Relaxed structures from a DFT study of interstitial O near the interface of amorphous HfO2 on amorphous In3GaZn2O8

They can include metastable forms and reference structures, such as a clean host or a free molecule. Learned potentials proposed many of the starting structures, and made any amorphous part.

A periodic cell (Ga10Hf40In30O161Zn20), relaxed in r2SCAN:
261
Lattice="11 0 0 0 11 0 0 0 26.6804" pbc="T T T"
O 4.344 5.75 0.327
In 1.728 9.255 0.261
O 5.079 0.004 0.512
Ga 0.836 4.084 0.745
O 3.474 8.262 0.729
O 10.508 5.393 0.904
In 9.624 1.832 0.956
Zn 5.084 1.87 1.086
O 0.407 7.783 1.122
O 7.008 5.294 1.425
Zn 6.908 7.384 1.425
O 7.425 9.656 1.481
O 8.855 7.334 1.577
In 9.618 9.381 1.795
O 0.588 2.611 1.911
O 0.706 10.209 1.9
In 1.884 0.951 1.997
O 1.945 5.048 1.98
In 4.872 9.499 1.957
In 3.665 6.502 2.118
Zn 7.231 0.409 2.298
In 8.888 5.25 2.335
O 3.581 2.151 2.413
Ga 0.737 6.452 2.4
O 9.244 0.398 2.479
O 6.432 2.26 2.526
Zn 5.944 4.105 2.461
O 9.146 3.184 2.756
O 5.393 7.601 2.758
O 3.14 10.406 2.929
Zn 3.039 3.791 3.284
O 2.118 7.331 3.292
O 4.612 5.008 3.461
O 5.797 10.693 3.541
O 10.514 5.905 3.657
In 1.547 9.243 3.696
Zn 4.264 0.852 3.825
O 10.275 9.069 3.883
Zn 7.767 2.422 3.985
In 0.012 3.371 3.971
O 0.717 1.252 4.237
O 7.895 5.589 4.234
In 9.962 0.111 4.508
In 5.794 6.558 4.657
In 9.255 7.352 4.67
O 1.874 3.923 4.783
O 7.305 8.077 4.842
O 8.024 0.672 4.948
In 6.662 9.921 5.314
O 3.537 1.333 5.489
O 9.807 3.634 5.62
O 3.861 6.892 5.644
O 7.071 3.066 5.701
O 1.881 9.283 5.745
Ga 8.096 4.629 5.861
In 1.576 1.133 6.202
In 2.645 5.245 6.202
O 4.768 9.688 6.312
O 6.337 5.5 6.368
O 10.703 0.001 6.49
O 9.92 7.902 6.55
Ga 3.385 8.444 6.505
Ga 4.29 0.387 6.903
Zn 5.519 3.55 6.875
In 7.644 1.38 6.987
Zn 0.355 9.121 6.957
O 7.494 10.3 7.196
O 5.59 1.537 7.44
O 8.849 5.282 7.443
O 3.853 4.217 7.493
O 1.049 5.518 7.45
In 10.624 3.954 7.628
O 2.758 0.267 7.888
O 0.902 2.235 7.888
Ga 9.175 7.019 7.943
O 9.13 2.287 8.06
Zn 6.39 6.04 8.182
O 2.89 8.044 8.238
In 10.367 0.525 8.522
O 6.37 4.053 8.783
O 7.569 7.515 8.763
O 0.548 9.706 8.828
Zn 1.519 6.681 8.967
In 7.062 9.634 9.101
Zn 2.208 1.869 9.3
O 10.45 6.987 9.281
Zn 5.46 1.235 9.479
In 4.346 4.425 9.546
In 2.689 9.737 9.504
O 5.003 10.286 9.579
O 7.344 1.1 9.651
In 8.066 3.329 9.692
O 10.102 4.234 9.746
O 9.104 9.962 9.708
O 4.041 2.41 9.869
O 5.325 6.38 9.862
O 2.697 5.605 10.243
Ga 10.562 8.753 10.229
O 10.543 1.11 10.466
O 2.377 0.401 10.72
O 1.394 7.976 10.674
Ga 9.834 5.862 10.776
In 7.06 7.015 11.04
O 1.745 2.943 11.142
In 3.817 7.14 11.136
In 8.613 0.506 11.213
O 8.037 5.189 11.188
O 6.707 9.057 11.212
O 9.201 7.606 11.336
In 10.708 2.974 11.462
O 8.64 2.632 11.612
O 3.587 9.092 11.636
Ga 5.184 10.07 11.581
Zn 0.837 0.326 11.845
In 3.587 1.884 11.912
O 10.862 9.64 12.047
O 5.44 0.847 12.095
O 4.101 4.036 12.143
In 2.063 4.753 12.121
O 10.902 5.179 12.166
O 5.471 6.721 12.606
In 1.39 8.29 12.753
Zn 8.17 4.043 12.856
O 10.873 1.502 13.093
In 9.175 8.778 13.087
O 8.242 10.75 13.085
O 2.678 6.557 13.167
O 6.599 2.706 13.304
Ga 4.93 5.107 13.326
O 2.625 0.984 13.567
O 5.273 9.972 13.687
O 10.753 7.448 13.837
O 1.261 3.911 13.972
O 6.361 4.002 13.985
Zn 5.913 8.154 13.976
O 7.751 7.728 14.079
Hf 6.334 0.703 14.201
Zn 3.415 10.348 14.306
O 9.134 4.599 14.401
Hf 10.963 5.542 14.366
Zn 9.711 0.698 14.521
O 2.239 8.76 14.641
Hf 1.152 2 14.689
O 4.328 5.311 15.059
O 5.066 2.015 15.28
O 8.023 0.649 15.371
Hf 3.131 7.041 15.377
O 0.415 10.931 15.353
O 10.388 2.451 15.601
Zn 8.26 6.708 15.569
O 4.899 8.024 15.653
O 1.481 5.927 15.809
Hf 5.655 3.931 16.03
O 9.981 5.941 16.227
O 5.872 10.839 16.212
O 2.388 2.282 16.279
O 3.092 10.64 16.262
Hf 9.223 3.855 16.429
O 6.857 5.519 16.397
O 7.379 2.897 16.511
Hf 1.298 9.748 16.661
Hf 4.245 1.103 16.932
O 7.632 7.984 17.048
Hf 5.808 8.989 17.186
Hf 7.734 0.96 17.317
O 2.481 7.847 17.278
O 10.773 8.298 17.365
O 4.383 3.556 17.496
O 0.147 4.131 17.575
Hf 0.621 6.406 17.631
O 9.441 10.729 17.648
Hf 2.061 3.336 17.921
O 9.24 2.136 18.213
O 8.637 4.726 18.198
Hf 9.028 8.852 18.335
O 5.902 1.336 18.35
Hf 7.077 6.074 18.356
O 5.293 7.455 18.434
O 4.465 9.984 18.503
O 7.2 10.069 18.541
O 1.255 10.705 18.453
O 3.334 1.845 18.714
O 2.148 5.236 18.721
O 0.892 2.182 19.148
Hf 10.468 0.614 19.21
O 5.98 4.818 19.292
Hf 10.049 3.724 19.418
Hf 3.589 8.199 19.372
Hf 5.196 3.023 19.499
O 10.666 5.912 19.502
O 8.336 7.245 19.506
O 1.479 7.769 19.76
O 9.999 9.533 19.991
Hf 2.465 0.706 20.141
Hf 5.888 10.751 20.051
O 6.802 2.473 20.54
Hf 1.513 5.824 20.634
O 9.795 1.987 20.689
O 8.688 4.537 20.711
O 3.622 6.625 20.656
O 2.696 9.748 20.749
O 4.499 1.081 20.769
O 5.057 9.084 20.898
O 0.598 0.223 21.012
O 0.455 4.037 21.052
Hf 9.287 6.372 21.137
O 4.238 3.733 21.151
Hf 0.678 9.108 21.198
O 7.306 10.687 21.413
O 2.271 1.959 21.756
O 0.086 7.013 21.887
Hf 7.503 3.514 22.01
Hf 0.274 2.184 22.086
O 8.024 7.63 22.105
Hf 4.379 5.536 22.228
O 6.395 5.224 22.378
O 2.25 5.668 22.533
Hf 3.889 9.16 22.596
Hf 4.137 2.179 22.672
Hf 8.191 9.545 22.679
O 1.949 8.593 22.83
O 10.207 9.419 22.801
O 4.175 0.053 23.128
O 8.844 5.363 23.078
O 6.185 2.391 23.269
O 8.916 2.616 23.277
O 4.792 7.396 23.275
O 4.027 4.083 23.633
O 0.587 0.692 23.729
O 0.436 3.275 23.825
Hf 7.257 6.598 23.806
Hf 1.345 6.889 23.829
O 7.263 8.659 24.277
O 8.61 10.93 24.264
O 3.216 1.86 24.575
Hf 9.725 4.221 24.552
Hf 7.522 1.714 24.68
Hf 10.503 10.261 24.696
O 6.13 0.201 24.92
O 10.927 5.923 24.902
O 3.737 9.213 24.868
O 5.754 5.808 24.998
O 2.798 6.321 25.054
O 0.58 8.515 25.243
Hf 4.123 0.134 25.27
Hf 1.169 1.904 25.271
O 8.041 3.52 25.487
O 8.406 6.267 25.49
Hf 3.859 4.321 25.605
Hf 4.482 7.394 25.598
Hf 7.275 9.905 26.088
O 10.844 0.571 26.21
O 10.594 3.125 26.202
O 9.283 9.155 26.22
O 2.165 3.521 26.281
Zn 6.754 4.692 26.301
O 5.293 3.152 26.362
Hf 10.027 7.122 26.355
O 2.386 0.32 26.514
O 7.924 0.973 26.644
O 6.038 8.297 26.571

A periodic cell (Ga10Hf40In30O161Zn20), relaxed in r2SCAN:
261
Lattice="11 0 0 0 11 0 0 0 26.6804" pbc="T T T"
O 4.352 5.736 0.332
In 1.73 9.25 0.259
O 5.076 0.002 0.505
Ga 0.844 4.084 0.739
O 3.475 8.255 0.727
In 9.629 1.837 0.944
O 10.515 5.395 0.908
Zn 5.081 1.869 1.069
O 0.404 7.788 1.125
O 7.008 5.298 1.429
Zn 6.91 7.389 1.426
O 7.423 9.655 1.479
O 8.857 7.339 1.583
In 9.623 9.386 1.786
O 0.591 2.615 1.909
O 0.712 10.212 1.9
In 1.885 0.955 1.983
O 1.948 5.051 1.978
In 4.871 9.501 1.951
In 3.666 6.503 2.115
Zn 7.234 0.418 2.279
In 8.888 5.264 2.336
O 3.58 2.16 2.4
Ga 0.738 6.455 2.398
O 9.25 0.404 2.462
O 6.431 2.274 2.497
Zn 5.923 4.117 2.452
O 9.153 3.2 2.753
O 5.392 7.606 2.761
O 3.139 10.411 2.926
Zn 3.033 3.792 3.283
O 2.119 7.333 3.294
O 4.604 5.016 3.474
O 5.792 10.709 3.527
O 10.517 5.912 3.66
In 1.551 9.246 3.699
Zn 4.258 0.864 3.81
Zn 7.755 2.457 3.948
O 10.277 9.084 3.879
In 0.004 3.394 3.974
O 0.704 1.281 4.244
O 7.898 5.618 4.239
In 9.963 0.124 4.496
In 5.79 6.575 4.665
In 9.254 7.372 4.662
O 1.87 3.933 4.787
O 7.299 8.095 4.849
O 8.019 0.697 4.895
In 6.649 9.938 5.297
O 3.518 1.355 5.465
O 9.804 3.677 5.636
O 7.057 3.11 5.66
O 3.861 6.921 5.66
O 1.867 9.294 5.754
Ga 8.092 4.665 5.868
In 1.559 1.172 6.206
In 2.645 5.267 6.192
O 4.763 9.713 6.32
O 6.333 5.522 6.382
O 10.682 0.039 6.498
O 9.896 7.951 6.543
Ga 3.376 8.47 6.52
Ga 4.275 0.419 6.877
In 7.645 1.429 6.894
Zn 5.501 3.594 6.878
Zn 0.334 9.165 6.965
O 7.499 10.363 7.161
O 5.591 1.565 7.395
O 1.038 5.577 7.417
O 3.824 4.243 7.51
O 8.83 5.328 7.465
In 10.63 4.005 7.63
O 2.751 0.315 7.874
O 0.877 2.263 7.896
Ga 9.117 7.089 7.93
O 9.103 2.304 8.029
Zn 6.395 6.039 8.213
O 2.877 8.101 8.264
In 10.35 0.571 8.541
O 7.511 7.619 8.72
O 6.319 4.023 8.773
O 0.54 9.761 8.845
Zn 1.508 6.732 8.933
In 7.043 9.748 9.066
O 10.442 7.067 9.234
Zn 2.152 1.951 9.337
Zn 5.434 1.339 9.404
In 2.682 9.825 9.496
In 8.059 3.263 9.643
In 4.329 4.468 9.576
O 4.984 10.402 9.578
O 7.307 1.135 9.692
O 10.208 4.216 9.74
O 9.089 10.017 9.706
O 5.287 6.445 9.848
O 3.998 2.446 9.887
O 2.642 5.643 10.228
Ga 10.54 8.809 10.236
O 10.447 1.196 10.495
O 8.103 5.272 10.521
O 2.315 0.468 10.721
Ga 9.93 5.918 10.687
O 1.328 7.988 10.728
In 6.977 7.197 10.991
In 3.72 7.203 11.105
O 1.688 2.965 11.204
O 6.715 9.226 11.19
In 8.567 0.529 11.259
O 9.146 7.608 11.32
In 10.633 3.035 11.549
O 3.561 9.179 11.55
Ga 5.152 10.17 11.564
O 8.511 2.704 11.691
Zn 0.781 0.385 11.851
In 3.56 1.939 11.937
O 7.442 5.335 11.853
O 4.083 4.109 12.076
In 2.042 4.788 12.132
O 10.783 9.692 12.054
O 5.437 0.927 12.247
O 10.842 5.225 12.168
O 5.297 6.847 12.581
In 1.302 8.344 12.801
O 10.788 1.513 13.128
Zn 8.055 3.911 13.093
In 9.105 8.773 13.083
O 8.136 10.745 13.098
Ga 5.072 5.116 13.231
O 2.5 6.582 13.218
O 2.571 0.986 13.55
O 5.185 9.883 13.671
O 6.343 3.983 13.878
O 10.67 7.5 13.88
O 1.198 3.915 13.966
Zn 5.834 8.078 14.02
O 7.693 7.779 14.141
Hf 6.324 0.451 14.252
Zn 3.35 10.37 14.328
Hf 10.963 5.586 14.386
O 9.21 4.545 14.459
Zn 9.728 0.668 14.631
Hf 1.132 2.013 14.693
O 2.223 8.768 14.666
O 4.318 5.314 14.964
O 5.155 1.925 15.149
Hf 3.12 6.981 15.33
O 8.03 0.509 15.424
O 0.433 10.904 15.351
Zn 8.273 6.727 15.588
O 10.393 2.382 15.674
O 4.859 7.989 15.7
Hf 5.752 3.922 15.832
O 1.475 5.907 15.841
O 2.412 2.34 16.234
O 5.818 10.749 16.185
O 9.986 5.959 16.258
O 3.078 10.702 16.283
O 7.439 2.85 16.442
O 6.896 5.488 16.395
Hf 9.257 3.849 16.46
Hf 1.327 9.73 16.667
Hf 4.292 1.173 16.871
O 7.627 7.952 17.077
Hf 5.798 8.94 17.216
Hf 7.769 0.955 17.348
O 2.469 7.832 17.289
O 4.531 3.442 17.376
O 10.774 8.297 17.385
O 0.143 4.117 17.592
Hf 0.637 6.428 17.663
O 9.461 10.708 17.674
Hf 2.043 3.326 17.91
O 8.628 4.683 18.226
O 5.914 1.295 18.318
O 9.239 2.111 18.252
Hf 7.073 6.037 18.359
O 5.286 7.402 18.449
Hf 9.025 8.83 18.352
O 4.469 9.926 18.529
O 7.208 10.05 18.539
O 1.27 10.679 18.47
O 3.341 1.86 18.688
O 2.176 5.2 18.729
O 0.892 2.157 19.134
Hf 10.481 0.584 19.23
O 5.965 4.814 19.329
Hf 5.21 3.006 19.45
Hf 10.059 3.699 19.442
Hf 3.577 8.163 19.361
O 10.674 5.881 19.514
O 8.338 7.209 19.51
O 1.468 7.732 19.748
O 9.999 9.503 20.012
Hf 2.486 0.674 20.105
Hf 5.893 10.717 20.051
O 6.811 2.444 20.503
Hf 1.521 5.791 20.646
O 4.506 1.054 20.74
O 9.815 1.958 20.71
O 8.71 4.512 20.739
O 3.612 6.605 20.668
O 2.707 9.711 20.74
O 5.081 9.057 20.917
O 0.623 0.194 21.013
O 4.262 3.703 21.137
O 0.48 4.005 21.054
Hf 9.29 6.358 21.149
Hf 0.69 9.082 21.2
O 7.323 10.679 21.405
O 2.288 1.931 21.728
O 0.095 6.99 21.894
Hf 7.486 3.482 21.99
Hf 0.304 2.152 22.087
O 8.024 7.624 22.102
Hf 4.393 5.504 22.214
O 6.408 5.206 22.379
O 2.257 5.641 22.543
Hf 3.902 9.134 22.591
Hf 4.142 2.157 22.652
Hf 8.2 9.538 22.675
O 1.957 8.569 22.829
O 10.216 9.406 22.806
O 4.185 0.033 23.116
O 8.854 5.376 23.092
O 6.185 2.366 23.255
O 8.898 2.615 23.277
O 4.803 7.37 23.279
O 4.035 4.062 23.623
O 0.602 0.676 23.729
O 0.438 3.255 23.819
Hf 7.256 6.593 23.804
Hf 1.351 6.871 23.831
O 7.266 8.655 24.274
O 8.615 10.928 24.262
Hf 9.728 4.207 24.54
O 3.216 1.842 24.559
Hf 7.52 1.712 24.681
Hf 10.507 10.252 24.696
O 6.133 0.193 24.916
O 10.929 5.91 24.906
O 3.743 9.198 24.863
O 5.757 5.79 25
O 2.803 6.306 25.061
O 0.583 8.505 25.244
Hf 4.127 0.121 25.256
Hf 1.178 1.896 25.27
O 8.055 3.511 25.498
O 8.398 6.275 25.501
Hf 3.872 4.312 25.595
Hf 4.488 7.38 25.595
Hf 7.277 9.898 26.083
O 10.847 0.57 26.207
O 10.607 3.127 26.198
O 9.287 9.152 26.219
O 5.309 3.139 26.337
O 2.179 3.51 26.281
Zn 6.769 4.692 26.304
Hf 10.03 7.114 26.353
O 2.389 0.312 26.506
O 7.925 0.967 26.644
O 6.04 8.292 26.568

A periodic cell (Ga10Hf40In30O161Zn20, charge +1, net moment 1 μB), relaxed in r2SCAN:
261
Lattice="11 0 0 0 11 0 0 0 26.6804" pbc="T T T"
O 4.354 5.747 0.329
In 1.718 9.245 0.257
O 5.062 0.013 0.51
Ga 0.839 4.078 0.742
O 3.471 8.266 0.723
In 9.63 1.829 0.939
O 10.507 5.389 0.911
Zn 5.05 1.874 1.08
O 0.405 7.779 1.129
O 7.003 5.305 1.422
Zn 6.901 7.389 1.42
O 7.41 9.655 1.48
O 8.85 7.341 1.597
In 9.608 9.389 1.782
O 0.594 2.604 1.92
In 4.85 9.512 1.949
O 0.693 10.211 1.897
In 1.889 0.944 1.96
O 1.942 5.059 1.969
In 3.644 6.518 2.099
Zn 7.208 0.424 2.251
In 8.881 5.252 2.329
O 3.569 2.148 2.436
Zn 5.902 4.122 2.424
Ga 0.724 6.448 2.41
O 9.232 0.405 2.465
O 6.43 2.283 2.47
O 9.15 3.191 2.748
O 5.375 7.617 2.76
O 3.114 10.407 2.944
Zn 3.012 3.804 3.267
O 2.103 7.335 3.311
O 4.587 5.024 3.455
O 5.754 10.722 3.528
O 10.498 5.907 3.667
In 1.516 9.247 3.697
Zn 4.201 0.853 3.868
Zn 7.739 2.442 3.92
O 10.248 9.08 3.889
In 10.99 3.354 3.98
O 7.882 5.609 4.234
O 0.685 1.25 4.29
In 9.929 0.118 4.498
In 5.741 6.569 4.642
In 9.214 7.365 4.638
O 1.841 3.951 4.762
O 7.977 0.674 4.881
O 7.258 8.076 4.899
In 6.592 9.928 5.28
O 3.5 1.31 5.555
O 6.994 3.086 5.63
O 9.748 3.599 5.625
O 3.808 6.92 5.692
Ga 8.053 4.626 5.839
O 1.809 9.358 5.772
In 1.521 1.028 6.247
In 2.58 5.258 6.191
O 6.287 5.488 6.333
O 4.737 9.693 6.389
O 10.578 0.013 6.535
O 9.884 7.856 6.545
Ga 3.311 8.483 6.524
In 7.62 1.424 6.845
Zn 5.454 3.564 6.857
Ga 4.275 0.405 6.985
Zn 0.239 9.157 6.971
O 7.433 10.36 7.165
O 5.598 1.569 7.481
O 3.785 4.224 7.486
O 8.783 5.208 7.482
O 0.973 5.46 7.458
In 10.557 3.899 7.63
O 2.717 0.266 7.937
O 0.787 2.17 7.943
Ga 9.123 6.96 7.914
O 9.002 2.28 8.068
Zn 6.227 6.062 8.117
O 2.766 8.083 8.251
In 10.239 0.575 8.603
O 7.499 7.477 8.698
O 6.262 4.107 8.786
Zn 1.438 6.678 8.929
O 0.416 9.751 8.874
In 6.922 9.54 8.964
Zn 2.117 1.901 9.336
O 10.392 6.955 9.268
Zn 5.494 1.338 9.5
In 4.249 4.426 9.549
In 2.555 9.766 9.53
O 8.949 9.973 9.644
O 5.016 10.414 9.555
In 7.981 3.421 9.667
O 9.982 4.152 9.847
O 5.192 6.444 9.773
O 3.957 2.399 9.88
O 7.291 1.493 10.09
O 2.588 5.613 10.211
Ga 10.468 8.743 10.243
O 10.191 1.208 10.61
O 2.203 0.427 10.737
O 1.301 7.995 10.709
Ga 9.789 5.867 10.769
In 6.936 7.028 10.928
In 3.682 7.17 11.091
O 6.631 9.066 11.084
O 1.602 2.937 11.163
O 7.972 5.233 11.162
In 8.43 0.229 11.288
O 9.127 7.61 11.289
O 3.525 9.152 11.528
Ga 5.14 10.09 11.553
In 10.581 3.009 11.658
Zn 0.659 0.355 11.839
In 3.511 1.885 11.918
O 10.716 9.649 12.042
O 4.011 4.051 12.078
In 1.99 4.764 12.094
O 5.37 0.84 12.22
O 10.819 5.202 12.192
O 8.389 3.016 12.365
O 5.326 6.75 12.489
O 7.988 1.861 12.849
In 1.334 8.364 12.784
Zn 7.944 4.989 13.148
In 9.108 8.594 13.141
O 7.992 10.352 13.109
O 10.815 1.5 13.176
O 2.542 6.571 13.171
Ga 4.878 5.109 13.273
O 2.621 0.968 13.577
O 5.252 9.805 13.65
O 6.361 4.221 13.816
O 7.71 7.22 13.896
O 10.733 7.481 13.894
O 1.235 3.905 13.956
Zn 5.922 7.987 13.959
Hf 6.389 0.434 14.2
Zn 3.439 10.348 14.33
Hf 0.034 5.571 14.439
O 9.257 4.603 14.482
O 2.26 8.773 14.646
Zn 9.809 0.727 14.737
Hf 1.222 2.001 14.715
O 4.263 5.303 15.022
O 5.218 1.954 15.085
O 8.095 0.454 15.385
Hf 3.155 7.016 15.37
O 0.514 10.947 15.379
O 4.942 7.974 15.649
O 10.477 2.424 15.693
Zn 8.308 6.693 15.655
Hf 5.824 3.912 15.777
O 1.521 5.913 15.872
O 2.49 2.393 16.233
O 5.87 10.779 16.152
O 10.042 5.974 16.305
O 3.142 10.726 16.273
O 7.496 2.827 16.382
O 6.915 5.48 16.426
Hf 9.287 3.851 16.472
Hf 1.393 9.749 16.685
Hf 4.357 1.222 16.839
O 7.683 8.025 16.963
Hf 5.828 8.96 17.188
Hf 7.802 0.939 17.315
O 2.544 7.861 17.279
O 4.664 3.435 17.361
O 10.835 8.318 17.374
O 0.165 4.121 17.616
Hf 0.674 6.445 17.696
O 9.499 10.713 17.652
Hf 2.05 3.336 17.924
O 9.261 2.107 18.238
O 8.635 4.663 18.229
O 5.958 1.287 18.303
Hf 9.063 8.833 18.321
Hf 7.064 6.021 18.387
O 5.345 7.408 18.425
O 4.511 9.918 18.516
O 7.241 10.041 18.512
O 1.312 10.689 18.469
O 3.381 1.883 18.672
O 2.214 5.199 18.735
O 0.92 2.147 19.132
Hf 10.503 0.585 19.229
Hf 5.247 2.997 19.45
Hf 10.068 3.698 19.449
O 5.992 4.823 19.401
Hf 3.631 8.165 19.377
O 10.694 5.888 19.513
O 8.359 7.216 19.468
O 1.504 7.725 19.723
O 10.033 9.502 19.983
Hf 5.922 10.716 20.034
Hf 2.518 0.683 20.091
O 6.846 2.429 20.495
O 4.535 1.051 20.724
O 9.838 1.956 20.704
O 8.727 4.522 20.742
Hf 1.545 5.79 20.654
O 3.643 6.599 20.667
O 2.732 9.712 20.727
O 5.101 9.052 20.905
O 0.65 0.192 21.004
O 0.505 4.004 21.044
O 4.29 3.693 21.141
Hf 9.306 6.37 21.142
Hf 0.716 9.084 21.188
O 7.352 10.671 21.382
O 2.311 1.93 21.718
O 0.117 6.993 21.881
Hf 7.499 3.479 21.985
Hf 0.329 2.149 22.084
O 8.027 7.623 22.082
Hf 4.415 5.495 22.218
O 6.427 5.199 22.391
O 2.276 5.645 22.544
Hf 3.919 9.135 22.589
Hf 4.16 2.154 22.654
Hf 8.215 9.534 22.665
O 1.974 8.57 22.818
O 10.23 9.406 22.788
O 4.203 0.034 23.109
O 8.882 5.391 23.088
O 6.2 2.359 23.248
O 8.908 2.62 23.271
O 4.818 7.37 23.276
O 4.047 4.056 23.628
O 0.612 0.674 23.721
O 0.448 3.254 23.816
Hf 7.271 6.59 23.803
Hf 1.36 6.874 23.831
O 7.286 8.65 24.268
O 8.625 10.925 24.25
Hf 9.734 4.209 24.539
O 3.22 1.835 24.557
Hf 7.534 1.705 24.675
Hf 10.516 10.251 24.686
O 6.14 0.188 24.919
O 10.943 5.91 24.91
O 3.751 9.198 24.853
O 5.768 5.794 24.998
O 2.81 6.307 25.058
O 0.588 8.503 25.237
Hf 4.133 0.118 25.255
Hf 1.184 1.896 25.266
O 8.06 3.505 25.494
O 8.409 6.262 25.501
Hf 3.868 4.317 25.599
Hf 4.497 7.381 25.585
Hf 7.287 9.891 26.075
O 10.852 0.567 26.198
O 10.612 3.124 26.199
O 9.294 9.149 26.22
O 2.183 3.501 26.291
Zn 6.774 4.686 26.298
O 5.299 3.152 26.358
Hf 10.035 7.108 26.355
O 2.389 0.306 26.507
O 7.933 0.956 26.638
O 6.042 8.295 26.561
